Relaxed structures from a DFT study of the intrinsic stacking fault on (111) in a random diamond-cubic Ge0.75Sn0.25 alloy

They can include metastable forms and reference structures, such as a clean host or a free molecule. Learned potentials proposed many of the starting structures, and made any amorphous part.

The alloy (108 Ge and 36 Sn atoms), relaxed in r2SCAN:
144
Lattice="12.5253 -7.2315 0 0 14.463 0 -2.0876 1.2053 20.4865" pbc="T T T"
Ge 6.261 -1.234 0.329
Sn 10.347 -1.203 0.312
Ge 8.339 2.405 0.336
Ge 6.435 5.991 0.32
Sn 4.215 2.443 0.418
Ge 2.005 6.087 0.423
Ge 8.331 9.587 0.432
Sn 12.418 -4.715 0.475
Ge 12.437 2.37 0.514
Ge 10.321 5.941 0.451
Ge 4.334 9.712 0.529
Ge 2.217 -1.208 0.632
Ge 8.371 2.444 2.819
Ge 2.065 6.037 2.948
Ge 10.436 6.126 2.949
Ge 8.397 -4.847 3.009
Sn 6.123 -1.285 2.973
Sn 6.316 6.13 2.957
Ge 0.099 9.594 3.016
Ge 4.172 9.678 3.007
Sn 10.584 -1.301 3.104
Ge -0.033 2.408 3.09
Ge 4.011 2.355 3.073
Ge 2.043 13.237 3.112
Ge 4.069 7.31 3.651
Ge -0.018 14.471 3.716
Ge 2.003 3.648 3.758
Ge 6.279 10.686 3.848
Ge 4.016 0.021 3.923
Sn 8.342 0.082 3.919
Sn 6.238 3.507 3.904
Sn 10.475 3.646 3.896
Ge 0.15 7.28 3.945
Ge 8.478 7.304 3.906
Ge 2.09 10.84 3.871
Ge 10.453 -3.768 3.982
Sn 4.164 7.358 6.257
Ge 6.302 10.758 6.305
Sn -0.036 14.395 6.342
Ge 4.239 0.061 6.395
Sn 1.991 3.584 6.373
Ge 8.418 7.229 6.411
Ge 1.949 10.767 6.393
Ge 10.473 -3.669 6.465
Ge 8.351 0.132 6.522
Ge 6.493 3.509 6.519
Ge -0.042 7.268 6.458
Ge 10.443 3.588 6.564
Ge 6.379 8.46 7.128
Ge 2.155 1.1 7.199
Sn 4.328 4.772 7.187
Sn 4.154 11.991 7.239
Sn 8.341 -2.381 7.274
Ge 6.294 1.187 7.346
Ge 10.41 1.219 7.325
Ge 8.438 4.834 7.302
Ge -0.106 4.904 7.287
Ge 1.999 8.452 7.295
Ge 10.397 8.458 7.318
Ge -0.027 11.963 7.299
Ge 10.474 -6.047 9.787
Sn 2.031 1.125 9.818
Ge 6.351 1.091 9.824
Ge 10.338 1.15 9.812
Ge 8.416 4.787 9.79
Ge -0.087 4.908 9.781
Ge 2.112 8.44 9.779
Sn 6.237 8.431 9.761
Ge 0 12.126 9.786
Ge 8.323 -2.327 9.908
Sn 4.186 4.877 9.918
Ge 4.19 12.004 9.898
Ge -0.098 2.516 10.517
Ge 10.364 -1.182 10.648
Ge 8.328 2.378 10.615
Ge 6.421 5.982 10.647
Ge 10.442 6.049 10.614
Sn -0.048 9.66 10.578
Ge 6.25 -1.243 10.727
Ge 1.991 6.111 10.662
Ge 4.096 9.643 10.713
Ge 2.108 13.11 10.701
Sn 8.44 -4.762 10.826
Sn 4.29 2.299 10.865
Ge 10.259 -1.231 13.125
Ge 8.188 2.31 13.121
Sn -0.028 2.596 13.145
Ge 2.195 6.032 13.146
Ge 10.316 6.107 13.113
Ge 2.261 -1.288 13.185
Ge 6.244 -1.241 13.227
Ge 4.236 9.632 13.218
Sn 6.29 6.003 13.256
Sn 0.118 9.743 13.322
Ge 8.341 -4.786 13.457
Ge 4.21 2.328 13.473
Sn 0.053 14.386 13.941
Ge 8.273 -0.018 13.956
Ge 2.213 3.71 13.997
Sn -0.044 7.073 14.018
Ge 4.228 -0.073 14.13
Sn 10.231 3.658 14.089
Ge 4.14 7.298 14.083
Ge 6.246 10.848 14.093
Ge 2.33 10.898 14.127
Ge 10.322 -3.483 14.153
Ge 6.263 3.502 14.173
Ge 8.39 7.295 14.15
Ge -0.012 14.417 16.526
Ge 10.396 -3.472 16.637
Ge 4.268 -0.137 16.623
Sn 8.304 0.027 16.627
Sn 2.076 3.772 16.634
Ge 8.262 7.152 16.623
Ge 4.244 7.278 16.598
Ge 2.296 10.844 16.594
Ge 6.262 10.795 16.597
Ge 6.264 3.623 16.667
Ge 10.26 3.646 16.715
Sn 0.005 7.337 16.754
Ge 8.271 -2.497 17.448
Ge 6.285 8.44 17.424
Sn 10.41 8.447 17.387
Ge 2.266 8.515 17.415
Sn 0.026 11.976 17.401
Ge 4.287 -2.464 17.533
Sn 2.108 1.098 17.482
Ge 6.132 1.269 17.486
Ge 4.294 4.942 17.469
Ge 10.384 1.361 17.577
Ge 8.276 4.827 17.574
Ge -0.13 4.877 17.615
Ge 8.165 -2.474 19.932
Ge 6.104 1.282 19.982
Ge 4.317 4.886 19.979
Ge 6.303 8.437 19.977
Ge 4.241 -2.415 20.066
Ge 2.095 1.1 20.127
Ge 10.437 1.283 20.054
Ge 8.307 4.78 20.104
Ge -0.052 4.945 20.082
Sn 2.169 8.464 20.067
Sn 10.468 8.308 20.167
Sn 0.027 12.021 20.192

The alloy (108 Ge and 36 Sn atoms), relaxed in r2SCAN:
144
Lattice="12.5253 -7.2315 0 0 14.463 0 0 -2.4105 20.4864" pbc="T T T"
Ge 10.385 -1.178 0.319
Ge 8.356 2.414 0.291
Ge 8.328 9.587 0.275
Sn 12.463 -4.658 0.438
Ge 4.219 2.535 0.417
Ge 2.028 6.012 0.443
Ge 6.374 5.974 0.441
Sn 6.319 -1.209 0.454
Sn 2.149 -1.134 0.516
Ge 12.371 2.346 0.487
Ge 10.281 5.919 0.516
Ge 4.347 9.612 0.577
Ge 10.454 -1.175 2.806
Sn 8.199 -4.907 2.934
Ge 4.183 2.429 2.948
Sn 8.368 2.509 2.941
Ge 6.247 6.038 2.948
Ge 12.521 2.519 2.972
Ge 2.206 5.988 2.966
Ge 6.104 -1.286 3.097
Ge 2.09 -1.228 3.117
Ge 10.439 5.991 3.053
Ge 4.152 9.611 3.073
Sn 0.152 2.345 3.196
Ge 6.158 3.701 3.682
Ge 2.089 10.837 3.721
Ge 4.109 0.036 3.771
Ge 8.33 7.073 3.843
Ge 4.188 7.221 3.838
Ge 6.108 -3.613 3.932
Sn 10.399 -3.53 3.925
Sn 8.328 -0.111 3.903
Ge 2.268 3.685 3.947
Ge 10.542 3.671 3.913
Sn 0.045 7.253 3.873
Ge 0.019 -0.165 3.96
Sn 6.252 3.756 6.28
Ge 8.365 7.149 6.301
Sn 2.058 10.771 6.345
Ge 6.323 -3.561 6.404
Ge 0.035 -0.058 6.448
Sn 4.087 -0.023 6.382
Ge 10.497 3.606 6.414
Ge 4.039 7.154 6.374
Ge 10.42 -3.477 6.524
Ge 8.58 -0.103 6.521
Ge 2.059 3.665 6.46
Ge 0.008 7.201 6.548
Ge 8.468 4.854 7.134
Ge 4.242 -2.51 7.2
Sn 6.419 1.166 7.191
Sn 10.421 -5.997 7.254
Ge 12.493 -2.396 7.312
Ge 10.529 1.216 7.303
Ge 1.979 1.292 7.278
Ge 12.482 4.838 7.309
Ge 4.089 4.852 7.306
Ge 2.062 8.342 7.295
Sn 6.228 8.377 7.256
Ge 8.371 -2.424 7.355
Sn 4.117 -2.49 9.82
Ge 8.436 -2.524 9.831
Ge 12.421 -2.465 9.8
Ge 10.51 1.17 9.791
Ge 1.999 1.292 9.774
Ge 4.203 4.837 9.786
Sn 8.327 4.819 9.765
Ge 2.089 8.507 9.786
Ge 0.036 12.028 9.784
Ge 10.406 -5.943 9.892
Sn 6.268 1.264 9.918
Ge 6.271 8.39 9.914
Ge 1.988 -1.103 10.519
Ge 12.451 -4.799 10.631
Ge 10.414 -1.237 10.615
Ge 8.507 2.361 10.634
Sn 2.034 6.04 10.575
Ge 0.013 9.66 10.623
Ge 8.338 -4.863 10.732
Ge 4.074 2.504 10.653
Ge 6.192 6.027 10.723
Ge 4.191 9.497 10.714
Sn 10.533 6.089 10.823
Sn 6.378 -1.316 10.864
Ge 12.351 -4.846 13.107
Ge 10.271 -1.303 13.123
Ge 4.277 2.425 13.134
Ge 12.417 2.484 13.131
Ge 8.335 -4.865 13.237
Sn 2.057 -1.029 13.151
Sn 8.372 2.375 13.24
Ge 6.338 6.01 13.227
Ge 4.347 9.561 13.201
Sn 2.201 6.117 13.316
Ge 6.302 -1.291 13.467
Ge 10.436 6.065 13.455
Ge 10.369 -3.633 13.936
Ge 4.306 0.101 13.959
Sn 2.037 3.455 14.031
Sn 2.146 10.77 13.993
Ge 6.322 -3.687 14.142
Sn 12.317 0.029 14.101
Ge 6.227 3.673 14.08
Ge 10.467 3.676 14.115
Ge 8.346 7.226 14.121
Ge 4.418 7.269 14.105
Ge 12.413 -7.086 14.154
Ge 8.343 -0.114 14.187
Ge 12.489 -7.067 16.639
Ge 6.371 -3.742 16.64
Sn 10.412 -3.586 16.597
Sn 4.18 0.177 16.581
Ge 10.331 3.531 16.574
Ge 6.329 3.648 16.595
Ge 4.382 7.209 16.56
Ge 8.361 7.174 16.64
Ge 2.094 10.803 16.592
Ge 8.342 0.01 16.691
Ge 12.344 0.006 16.732
Sn 2.088 3.723 16.774
Sn 12.462 4.84 17.318
Ge 8.364 4.792 17.439
Ge 4.361 4.89 17.413
Sn 2.123 8.325 17.389
Ge 10.372 -6.078 17.481
Sn 4.23 -2.461 17.482
Ge 8.265 -2.356 17.497
Ge 10.365 1.225 17.546
Ge 6.363 1.33 17.51
Ge 6.348 8.378 17.502
Ge 12.461 -2.279 17.635
Ge 1.996 1.25 17.606
Ge 10.282 -5.937 19.978
Ge 8.417 -2.333 19.992
Ge 6.325 1.24 20.042
Ge 8.348 4.769 20.006
Ge 6.282 8.347 20.009
Ge 12.463 -2.429 20.133
Ge 4.231 -2.233 20.114
Ge 10.38 1.199 20.058
Ge 2.152 1.272 20.07
Sn 4.233 4.795 20.062
Sn 12.344 4.787 20.072
Sn 2.124 8.273 20.172

The alloy (108 Ge and 36 Sn atoms), relaxed in r2SCAN:
144
Lattice="12.5253 -7.2315 0 0 14.463 0 2.0876 1.2053 20.4882" pbc="T T T"
Ge 10.308 -1.245 0.265
Sn 1.965 6.028 0.334
Ge 10.38 6.004 0.335
Sn 4.151 2.422 0.386
Sn 8.332 2.359 0.412
Ge 12.418 2.402 0.419
Ge 6.399 6.019 0.437
Ge 8.374 9.641 0.4
Ge 6.307 -1.291 0.485
Ge 12.43 -4.72 0.556
Ge 2.176 -1.153 0.564
Ge 4.376 9.693 0.551
Sn 10.272 -1.275 2.925
Ge 12.524 2.455 2.881
Ge 8.315 9.663 2.933
Ge 6.223 -1.251 3.024
Ge 4.169 2.399 3.033
Ge 6.302 6.012 2.955
Sn 10.444 6.131 2.973
Ge 4.355 9.61 3.037
Ge 2.149 13.393 3.028
Ge 12.553 -4.793 3.075
Ge 8.175 2.331 3.067
Sn 2.248 5.956 3.117
Ge 4.218 0.025 3.742
Ge 8.242 7.333 3.694
Ge 10.407 -3.762 3.831
Ge 6.185 3.635 3.757
Ge 8.174 0.003 3.9
Sn 12.502 0.07 3.914
Sn 10.383 3.512 3.929
Ge 4.369 7.276 3.923
Ge 12.645 7.314 3.884
Sn 2.156 10.875 3.882
Ge 6.3 10.856 3.891
Ge 2.134 3.475 3.966
Ge 10.446 -3.698 6.292
Sn 8.334 7.378 6.289
Sn 4.17 -0.059 6.361
Ge 8.403 0.053 6.383
Sn 6.165 3.581 6.372
Ge 12.587 7.228 6.393
Ge 4.146 7.268 6.444
Ge 6.139 10.783 6.412
Ge 12.516 0.126 6.516
Ge 10.649 3.514 6.538
Ge 2.141 3.562 6.451
Ge 2.098 10.816 6.55
Ge 10.556 8.469 7.127
Sn 12.512 -2.393 7.246
Ge 6.345 1.109 7.221
Sn 8.487 4.784 7.2
Sn 8.325 -2.462 7.266
Ge 2.048 1.223 7.301
Ge 10.458 1.181 7.34
Ge 12.612 4.832 7.292
Ge 4.074 4.907 7.287
Ge 2.059 8.447 7.306
Ge 6.168 8.464 7.312
Ge 4.146 11.965 7.301
Sn 6.212 1.131 9.832
Ge 10.521 1.086 9.821
Ge 2.122 1.183 9.776
Ge 12.596 4.785 9.783
Ge 4.09 4.909 9.781
Ge 1.988 8.383 9.796
Ge 6.285 8.446 9.796
Sn 10.41 8.433 9.758
Ge 4.173 12.125 9.791
Ge 8.362 -2.453 9.915
Ge 12.496 -2.332 9.886
Sn 8.353 4.884 9.931
Ge 4.077 2.515 10.512
Ge 12.501 2.374 10.61
Ge 10.602 5.98 10.641
Ge 2.014 6.052 10.627
Sn 4.123 9.658 10.587
Ge 2.095 13.283 10.619
Ge 6.279 -1.348 10.705
Ge 10.429 -1.248 10.725
Ge 6.16 6.115 10.679
Ge 8.278 9.648 10.721
Sn 12.614 -4.762 10.813
Sn 8.473 2.304 10.869
Ge 12.363 2.307 13.126
Sn 4.146 2.592 13.141
Ge 1.913 6.011 13.103
Ge 1.972 13.345 13.125
Ge 6.431 -1.283 13.184
Ge 10.423 -1.249 13.223
Ge 6.362 6.031 13.162
Ge 8.424 9.639 13.227
Sn 10.477 5.994 13.253
Sn 4.298 9.731 13.332
Ge 12.508 -4.786 13.441
Ge 8.39 2.325 13.472
Ge 12.447 -0.029 13.943
Sn 4.231 -0.072 13.97
Ge 6.387 3.7 13.996
Ge 10.432 -3.61 14.125
Ge 8.404 -0.078 14.116
Ge 1.957 3.755 14.106
Sn 4.122 7.066 14.058
Ge 8.324 7.295 14.059
Sn 1.887 10.888 14.084
Ge 6.509 10.903 14.116
Ge 10.434 3.494 14.19
Ge 12.564 7.303 14.155
Ge 8.443 -0.148 16.603
Ge 4.175 -0.044 16.563
Sn 12.467 -0.002 16.608
Sn 6.247 3.748 16.634
Ge 2.024 3.763 16.57
Ge 12.43 7.168 16.631
Ge 8.425 7.277 16.559
Ge 6.479 10.85 16.577
Ge 10.453 -3.659 16.652
Ge 10.42 3.611 16.693
Ge 1.907 10.873 16.708
Sn 4.16 7.32 16.81
Sn 2.061 1.25 17.361
Ge 10.436 8.438 17.448
Ge 6.457 8.514 17.362
Sn 4.209 11.963 17.406
Ge 8.457 -2.451 17.546
Ge 12.485 -2.5 17.521
Sn 6.316 1.081 17.523
Ge 10.304 1.229 17.488
Ge 12.445 4.831 17.538
Ge 8.444 4.962 17.462
Ge 4.01 4.816 17.583
Ge 1.978 8.584 17.576
Ge 10.34 1.084 19.984
Ge 14.382 1.279 20.049
Ge 3.985 4.729 20.043
Ge 8.376 4.947 19.967
Ge 12.547 4.869 20.036
Sn 6.406 8.506 19.993
Ge 10.464 8.451 20.014
Ge 8.433 -2.413 20.084
Ge 12.494 -2.428 20.051
Sn 2.115 1.262 20.14
Ge 6.338 1.064 20.18
Sn 4.238 12.023 20.202

The alloy (108 Ge and 36 Sn atoms), relaxed in r2SCAN:
144
Lattice="12.5253 -7.2315 0 0 14.463 0 0 -2.4105 20.4878" pbc="T T T"
Ge 8.355 -2.414 0.203
Sn 12.503 -2.404 0.252
Ge 8.334 4.89 0.27
Sn 6.34 1.224 0.405
Ge 10.407 1.268 0.384
Ge 4.211 4.781 0.388
Ge 4.32 -2.442 0.474
Sn 2.168 1.211 0.528
Ge 12.342 4.744 0.525
Ge 2.011 8.377 0.504
Ge 6.359 8.514 0.488
Ge 10.256 8.462 0.471
Sn 8.218 -2.455 2.839
Ge 10.461 1.364 2.904
Ge 4.14 4.817 2.928
Sn 8.348 4.82 2.919
Ge 10.409 -6.194 2.987
Ge 4.182 -2.413 2.962
Ge 6.097 1.269 3.045
Sn 0.146 4.759 3.026
Ge 6.25 8.441 3.027
Ge 2.209 8.491 2.975
Ge 0.012 12.029 3.012
Ge 2.08 1.174 3.153
Ge 6.135 3.632 3.691
Ge 2.124 10.874 3.665
Ge 4.122 -0.059 3.767
Ge 4.18 7.197 3.817
Ge 8.31 7.284 3.845
Sn 10.414 -3.755 3.924
Ge 6.124 -3.669 3.866
Ge 0.002 -0.065 3.858
Sn 8.34 0.134 3.883
Ge 10.533 3.631 3.883
Ge 2.25 3.53 3.965
Sn 0.042 7.372 3.958
Sn 6.243 3.748 6.296
Ge 8.375 7.178 6.318
Sn 2.079 10.789 6.313
Ge 6.334 -3.572 6.368
Sn 4.094 -0.073 6.393
Ge 0.027 -0.03 6.396
Ge 10.485 3.588 6.408
Ge 4.031 7.16 6.379
Ge 10.441 -3.536 6.53
Ge 8.577 -0.075 6.515
Ge 2.045 3.64 6.48
Ge 0.002 7.235 6.617
Ge 8.466 4.862 7.121
Ge 4.263 -2.543 7.224
Sn 6.406 1.157 7.224
Sn 10.432 -6.02 7.322
Ge 8.389 -2.427 7.295
Ge 12.488 -2.396 7.311
Ge 10.512 1.224 7.348
Ge 1.982 1.268 7.282
Ge 4.075 4.849 7.303
Ge 12.482 4.851 7.253
Ge 2.068 8.365 7.315
Sn 6.227 8.378 7.267
Ge 0.035 12.039 9.743
Sn 4.125 -2.502 9.836
Ge 8.446 -2.521 9.788
Ge 12.417 -2.465 9.802
Ge 10.496 1.176 9.823
Ge 1.999 1.281 9.777
Ge 4.193 4.836 9.786
Sn 8.323 4.829 9.758
Ge 2.096 8.522 9.805
Ge 10.418 -5.954 9.943
Sn 6.262 1.265 9.949
Ge 6.268 8.397 9.923
Ge 1.988 -1.109 10.508
Ge 12.462 -4.796 10.649
Ge 10.41 -1.241 10.623
Sn 2.03 6.047 10.575
Ge 0.006 9.681 10.612
Ge 8.34 -4.85 10.724
Ge 8.5 2.379 10.656
Ge 4.065 2.505 10.669
Ge 6.183 6.032 10.721
Ge 4.196 9.499 10.744
Sn 10.536 6.072 10.835
Sn 6.395 -1.324 10.854
Ge 12.363 -4.844 13.124
Ge 10.272 -1.312 13.134
Sn 2.06 -1.031 13.138
Ge 12.404 2.508 13.119
Ge 8.339 -4.853 13.228
Ge 4.273 2.422 13.153
Ge 6.325 6.019 13.227
Ge 4.35 9.564 13.226
Sn 8.371 2.387 13.264
Sn 2.203 6.119 13.318
Ge 6.316 -1.3 13.457
Ge 10.433 6.059 13.464
Ge 10.376 -3.646 13.96
Ge 4.316 0.079 13.951
Sn 2.137 10.774 13.98
Ge 12.416 -7.098 14.149
Sn 12.32 0.048 14.07
Sn 2.041 3.459 14.06
Ge 6.222 3.683 14.086
Ge 8.339 7.235 14.098
Ge 4.41 7.274 14.13
Ge 6.333 -3.689 14.153
Ge 8.346 -0.115 14.192
Ge 10.465 3.682 14.158
Ge 12.492 -7.097 16.631
Ge 6.388 -3.75 16.65
Sn 10.418 -3.615 16.631
Sn 4.199 0.125 16.574
Ge 10.323 3.548 16.628
Ge 6.323 3.66 16.597
Ge 4.368 7.215 16.592
Ge 8.35 7.187 16.61
Ge 2.079 10.801 16.57
Ge 8.345 0.009 16.696
Ge 12.342 0.03 16.692
Sn 2.084 3.708 16.808
Ge 8.34 4.842 17.45
Sn 12.474 4.833 17.376
Ge 4.354 4.89 17.427
Sn 2.102 8.347 17.408
Ge 10.377 -6.134 17.488
Sn 4.226 -2.521 17.488
Ge 8.284 -2.354 17.509
Ge 10.365 1.219 17.543
Ge 6.356 1.335 17.482
Ge 6.353 8.378 17.518
Ge 12.457 -2.24 17.6
Ge 2.018 1.206 17.562
Ge 10.324 -6.125 19.972
Ge 8.464 -2.448 19.985
Ge 2.204 1.215 19.993
Ge 10.344 1.211 20.03
Ge 6.294 1.313 19.978
Ge 8.307 4.857 19.998
Ge 6.313 8.423 20.018
Ge 4.244 -2.546 20.111
Ge 12.465 -2.254 20.064
Sn 12.382 4.795 20.137
Sn 4.218 4.876 20.059
Sn 2.069 8.449 20.186

The alloy (108 Ge and 36 Sn atoms), relaxed in r2SCAN:
144
Lattice="12.5253 -7.2315 0 0 14.463 0 2.0876 1.2053 20.4897" pbc="T T T"
Ge 8.367 -2.407 0.289
Sn 12.498 -2.419 0.284
Ge 8.312 4.899 0.267
Sn 6.364 1.225 0.388
Ge 10.372 1.233 0.359
Ge 4.219 4.782 0.392
Ge 6.337 8.537 0.442
Ge 10.268 8.5 0.436
Ge 4.336 -2.432 0.482
Sn 2.178 1.204 0.529
Ge 12.36 4.764 0.504
Ge 2.013 8.381 0.503
Ge 10.328 1.185 2.862
Ge 4.135 4.78 2.935
Sn 8.214 4.9 2.909
Ge 10.402 8.424 2.949
Sn 8.325 -2.415 2.983
Ge 6.245 1.228 3.036
Ge 12.545 4.924 2.974
Ge 2.188 8.376 2.976
Ge 6.21 8.499 2.957
Ge 4.311 12.1 2.967
Sn 12.575 -2.611 3.07
Ge 2.145 1.161 3.155
Ge 6.106 3.582 3.74
Ge 8.285 7.396 3.694
Ge 4.234 -0.034 3.765
Ge 4.209 7.173 3.819
Ge 12.517 7.259 3.846
Ge 10.404 -3.771 3.888
Sn 12.496 0.046 3.87
Ge 8.327 0.113 3.862
Ge 2.248 3.503 3.949
Sn 10.487 3.601 3.887
Ge 6.167 10.803 3.91
Sn 2.163 10.881 3.871
Sn 8.343 7.378 6.301
Ge 10.452 -3.719 6.351
Sn 4.186 -0.083 6.389
Ge 8.448 0.074 6.374
Sn 6.146 3.569 6.367
Ge 4.098 7.247 6.399
Ge 12.548 7.21 6.391
Ge 6.1 10.773 6.436
Ge 12.522 0.119 6.498
Ge 10.652 3.515 6.525
Ge 2.171 3.588 6.453
Ge 2.1 10.827 6.56
Ge 6.368 1.101 7.224
Sn 8.481 4.771 7.184
Ge 10.552 8.457 7.189
Sn 8.314 -2.458 7.258
Sn 12.524 -2.391 7.262
Ge 2.042 1.222 7.262
Ge 10.482 1.187 7.339
Ge 12.605 4.828 7.305
Ge 4.083 4.915 7.315
Ge 2.051 8.449 7.302
Ge 6.138 8.44 7.278
Ge 4.134 11.958 7.354
Ge 2.112 1.181 9.749
Sn 6.218 1.122 9.838
Ge 10.538 1.087 9.817
Ge 12.591 4.782 9.796
Ge 4.095 4.91 9.798
Ge 1.985 8.377 9.798
Ge 6.265 8.432 9.77
Sn 10.41 8.428 9.808
Ge 4.164 12.122 9.831
Ge 8.353 -2.449 9.916
Ge 12.503 -2.335 9.898
Sn 8.343 4.874 9.917
Ge 4.07 2.505 10.5
Ge 12.505 2.373 10.621
Ge 2.016 6.046 10.639
Sn 4.117 9.647 10.596
Ge 2.082 13.288 10.626
Ge 6.275 -1.351 10.733
Ge 10.431 -1.247 10.723
Ge 10.585 5.963 10.65
Ge 6.16 6.115 10.682
Ge 8.254 9.642 10.71
Sn 12.626 -4.763 10.833
Sn 8.483 2.296 10.861
Ge 12.365 2.307 13.133
Sn 4.143 2.584 13.132
Ge 1.919 6.001 13.114
Ge 1.96 13.349 13.131
Ge 6.433 -1.284 13.215
Ge 10.429 -1.243 13.225
Ge 6.365 6.035 13.162
Ge 8.404 9.634 13.219
Sn 10.459 5.99 13.259
Sn 4.293 9.729 13.339
Ge 12.522 -4.783 13.465
Ge 8.406 2.321 13.462
Sn 4.224 -0.073 13.978
Ge 12.465 -0.026 13.951
Ge 6.4 3.693 13.952
Ge 10.423 -3.614 14.093
Ge 8.419 -0.073 14.134
Sn 4.125 7.066 14.058
Ge 8.315 7.3 14.083
Sn 1.884 10.892 14.09
Ge 6.501 10.896 14.138
Ge 10.44 3.498 14.201
Ge 1.98 3.756 14.151
Ge 12.546 7.299 14.157
Ge 10.438 -3.656 16.604
Ge 8.473 -0.131 16.627
Ge 4.172 -0.041 16.57
Sn 12.511 0.012 16.617
Sn 6.28 3.744 16.575
Ge 2.055 3.766 16.634
Ge 12.409 7.167 16.629
Ge 8.417 7.28 16.595
Ge 6.467 10.84 16.603
Ge 10.437 3.624 16.706
Ge 1.908 10.879 16.717
Sn 4.169 7.323 16.804
Sn 2.037 1.228 17.36
Ge 6.439 8.504 17.413
Sn 4.197 11.968 17.416
Ge 8.455 -2.451 17.524
Ge 12.457 -2.5 17.476
Sn 6.32 1.098 17.488
Ge 10.367 1.248 17.488
Ge 8.44 4.95 17.47
Ge 10.43 8.465 17.454
Ge 4.104 4.827 17.578
Ge 12.452 4.839 17.566
Ge 2.022 8.602 17.616
Ge 12.406 -2.482 19.956
Ge 8.418 -2.397 20.026
Ge 10.541 1.141 19.957
Ge 4.293 4.831 20.013
Ge 8.379 4.931 19.962
Sn 6.296 8.488 20.041
Ge 10.394 8.489 20
Ge 6.343 1.076 20.113
Ge 14.55 1.351 20.084
Ge 12.425 4.826 20.061
Sn 14.473 8.426 20.117
Sn 4.173 12.07 20.195

The alloy (108 Ge and 36 Sn atoms), relaxed in r2SCAN:
144
Lattice="12.5253 -7.2315 0 0 14.463 0 -2.0876 1.2053 20.4861" pbc="T T T"
Ge 8.379 -2.429 0.271
Sn 12.471 -2.389 0.263
Ge 8.337 4.91 0.257
Sn 6.334 1.214 0.375
Ge 10.421 1.236 0.395
Ge 4.226 4.774 0.371
Ge 6.379 8.515 0.439
Ge 4.308 -2.445 0.542
Sn 2.207 1.176 0.497
Ge 12.373 4.737 0.513
Ge 1.963 8.391 0.513
Ge 10.246 8.504 0.457
Sn 8.337 -2.572 2.94
Ge 10.553 1.204 2.915
Ge 4.065 4.844 2.888
Sn 8.365 4.954 2.895
Ge 6.249 8.442 2.948
Ge 6.126 1.143 3.004
Ge 10.408 8.433 2.983
Ge 2.045 8.47 3
Ge 0.127 12.1 2.98
Ge 2.135 1.17 3.112
Sn -0.031 4.818 3.055
Ge 4.173 12.023 3.062
Ge 4.134 7.245 3.598
Ge -0.001 0.012 3.694
Ge 2.14 3.558 3.757
Ge 6.139 10.751 3.836
Ge 2.101 10.852 3.836
Ge 4.162 -0.067 3.899
Sn 8.366 0.067 3.87
Sn 6.161 3.6 3.892
Ge 0.018 7.323 3.924
Ge 8.334 7.38 3.893
Ge 10.451 -3.768 3.967
Sn 10.574 3.624 3.954
Sn 4.172 7.349 6.23
Ge 6.275 10.763 6.312
Sn -0.036 14.4 6.339
Ge 4.269 0.036 6.397
Sn 2.024 3.575 6.381
Ge 8.379 7.239 6.415
Ge 1.941 10.789 6.385
Ge 10.473 -3.665 6.463
Ge 8.373 0.113 6.501
Ge 6.458 3.533 6.522
Ge -0.095 7.289 6.458
Ge 10.45 3.587 6.616
Ge 2.173 1.086 7.193
Sn 4.319 4.794 7.25
Ge 1.987 8.453 7.249
Ge 6.356 8.469 7.152
Sn 8.332 -2.388 7.279
Ge 6.314 1.187 7.315
Ge 8.421 4.839 7.299
Ge -0.099 4.905 7.268
Ge 10.382 8.458 7.3
Ge -0.027 11.975 7.329
Sn 4.142 11.986 7.278
Ge 10.39 1.222 7.366
Ge 2.111 8.438 9.749
Sn 2.04 1.115 9.813
Ge 6.368 1.09 9.8
Ge 10.33 1.148 9.842
Ge 8.412 4.787 9.793
Ge -0.081 4.904 9.767
Sn 6.228 8.435 9.782
Ge 10.47 8.416 9.774
Ge 0.006 12.132 9.814
Ge 8.324 -2.332 9.912
Ge 4.182 12.005 9.928
Sn 4.18 4.887 9.969
Ge -0.092 2.509 10.5
Ge 10.373 -1.192 10.647
Ge 8.324 2.38 10.631
Ge 10.441 6.053 10.616
Sn -0.04 9.653 10.574
Ge 6.255 -1.241 10.722
Ge 6.426 5.983 10.668
Ge 1.98 6.121 10.672
Ge 4.087 9.639 10.721
Ge 2.11 13.116 10.738
Sn 8.443 -4.766 10.831
Sn 4.306 2.287 10.85
Ge 10.273 -1.237 13.122
Ge 8.186 2.309 13.137
Sn -0.024 2.588 13.131
Ge 10.314 6.117 13.116
Ge 2.263 -1.28 13.223
Ge 6.254 -1.241 13.22
Ge 2.184 6.038 13.157
Ge 4.232 9.63 13.224
Sn 6.288 5.996 13.276
Sn 0.125 9.731 13.321
Ge 8.342 -4.786 13.464
Ge 4.228 2.317 13.457
Ge 8.286 -0.028 13.947
Ge 2.226 3.697 13.963
Sn 0.044 14.393 13.971
Ge 10.33 -3.486 14.149
Ge 4.25 -0.072 14.144
Sn 10.237 3.663 14.072
Sn -0.051 7.072 14.057
Ge 4.132 7.299 14.091
Ge 2.328 10.894 14.135
Ge 6.243 10.852 14.094
Ge 6.259 3.496 14.203
Ge 8.38 7.298 14.158
Ge 10.403 -3.479 16.629
Ge 4.308 -0.134 16.637
Sn 8.328 0.009 16.613
Sn 2.102 3.744 16.593
Ge 8.238 7.162 16.627
Ge 4.23 7.281 16.605
Ge 2.29 10.838 16.598
Ge 6.253 10.81 16.604
Ge -0.023 14.424 16.563
Ge 6.261 3.618 16.709
Ge 10.258 3.654 16.694
Sn 0 7.322 16.801
Ge 2.258 8.514 17.442
Ge 6.258 8.462 17.428
Sn 10.377 8.456 17.392
Sn 0.025 11.968 17.396
Ge 4.266 -2.452 17.539
Ge 8.284 -2.508 17.458
Sn 2.141 1.079 17.464
Ge 6.199 1.251 17.524
Ge 4.273 4.949 17.477
Ge 10.373 1.375 17.571
Ge -0.083 4.827 17.587
Ge 8.279 4.832 17.562
Ge 8.233 -2.495 19.931
Ge 6.382 1.147 20.009
Ge 10.372 1.359 20.023
Ge 0.104 4.829 20.025
Ge 4.218 4.929 19.966
Ge 6.234 8.483 19.961
Ge 4.232 -2.405 20.052
Ge 2.174 1.034 20.081
Ge 8.264 4.814 20.061
Sn 2.111 8.501 20.081
Sn 10.288 8.417 20.158
Sn 0 12.065 20.17
